Relaxed point defects in YZr4N4 (C2/m)

Each is one defect in a periodic cell, named by the atoms that it adds and removes. Nearby atoms may have rearranged, and its site needn't be the most stable one. Unless it was free, the lattice is the bulk crystal's, which may come from another functional.

One N vacancy (N31Y8Zr32), relaxed in r2SCAN:
71
Lattice="4.0335 -6.5866 -6.9857 -4.0335 -6.5866 6.9857 -2.9136 0 -13.9089" pbc="T T T"
Zr 0.119 -6.587 -15.306
N -1.331 -8.232 -14.632
N -1.331 -4.941 -14.632
Y -2.91 -9.886 -13.914
Y -2.906 -6.587 -13.909
Y -2.91 -3.287 -13.914
N 1.001 -6.587 -13.208
Zr -0.445 -8.242 -12.555
Zr -0.445 -4.931 -12.555
N -1.879 -9.895 -11.787
N -1.865 -6.587 -11.788
N -1.879 -3.278 -11.787
Zr -3.329 -11.536 -11.184
Zr -3.32 -8.238 -11.191
Zr 2.155 -6.587 -11.212
Zr -3.32 -4.935 -11.191
Zr -3.329 -1.638 -11.184
Zr -1.041 -9.889 -9.688
Zr -1.068 -6.587 -9.682
Zr -1.041 -3.284 -9.688
N -2.487 -11.532 -9.089
N -2.489 -8.241 -9.094
N 2.986 -6.587 -9.123
N -2.489 -4.932 -9.094
N -2.487 -1.641 -9.089
Zr -4 -6.587 -8.513
Zr -3.921 -9.858 -8.329
Zr 1.567 -8.229 -8.339
Zr 1.567 -4.945 -8.339
Zr -3.921 -3.315 -8.329
N 0.105 -9.867 -7.677
N -5.373 -8.244 -7.656
N 0.12 -6.587 -7.69
N -5.373 -4.929 -7.656
N 0.105 -3.306 -7.677
Y -1.459 -11.525 -6.951
Y -1.451 -8.245 -6.965
Y -1.451 -4.928 -6.965
Y -1.459 -1.648 -6.951
Y -6.923 -6.587 -6.935
N -3.039 -9.889 -6.236
N 2.46 -8.23 -6.249
N 2.46 -4.943 -6.249
N -3.039 -3.284 -6.236
Zr 0.995 -9.868 -5.577
Zr 0.982 -6.587 -5.593
Zr 0.995 -3.305 -5.577
Zr -4.495 -8.261 -5.529
Zr -4.495 -4.912 -5.529
N -0.43 -11.527 -4.818
N -0.42 -8.233 -4.823
N -5.913 -6.587 -4.796
N -0.42 -4.94 -4.823
N -0.43 -1.646 -4.818
Zr -1.889 -9.847 -4.228
Zr -1.889 -3.326 -4.228
Zr -1.827 -6.587 -4.14
Zr 0.402 -11.517 -2.739
Zr 0.419 -8.234 -2.726
Zr -5.045 -6.587 -2.711
Zr 0.419 -4.94 -2.726
Zr 0.402 -1.656 -2.739
N -1.042 -9.878 -2.127
N -1.037 -6.587 -2.099
N -1.042 -3.295 -2.127
Zr -2.46 -8.244 -1.329
Zr -2.46 -4.929 -1.329
N -3.916 -6.587 -0.696
N -1.571 -8.234 0.741
N -1.571 -4.939 0.741
Zr -3.02 -6.587 1.411
